Relaxed crystal structures

ZrAl2 (P63/mmc), relaxed in OFR2:
{"group": "P6_3/mmc", "cell": {"a": 5.264, "c": 8.698}, "sites": [["Zr", "4f", "1/3", "2/3", 0.0639], ["Al", "2a", 0, 0, 0], ["Al", "6h", 0.8292, 0.6584, 0.25]]}

ZrZnGe (Pnma), relaxed in r2SCAN:
{"group": "Pnma", "cell": {"a": 6.593, "b": 3.934, "c": 7.904}, "sites": [["Zr", "4c", 0.0114, 0.25, 0.6742], ["Zn", "4c", 0.1756, 0.25, 0.0825], ["Ge", "4c", 0.7851, 0.25, 0.111]]}

ZrZnSi (Pnma), relaxed in r2SCAN:
{"group": "Pnma", "cell": {"a": 6.532, "b": 3.894, "c": 7.685}, "sites": [["Zr", "4c", 0.0106, 0.25, 0.6769], ["Zn", "4c", 0.1727, 0.25, 0.0804], ["Si", "4c", 0.7825, 0.25, 0.1091]]}

ZrGa2 (P63/mmc), relaxed in r2SCAN:
{"group": "P6_3/mmc", "cell": {"a": 5.198, "c": 8.722}, "sites": [["Zr", "4f", "1/3", "2/3", 0.0658], ["Ga", "2a", 0, 0, 0], ["Ga", "6h", 0.8281, 0.6562, 0.25]]}
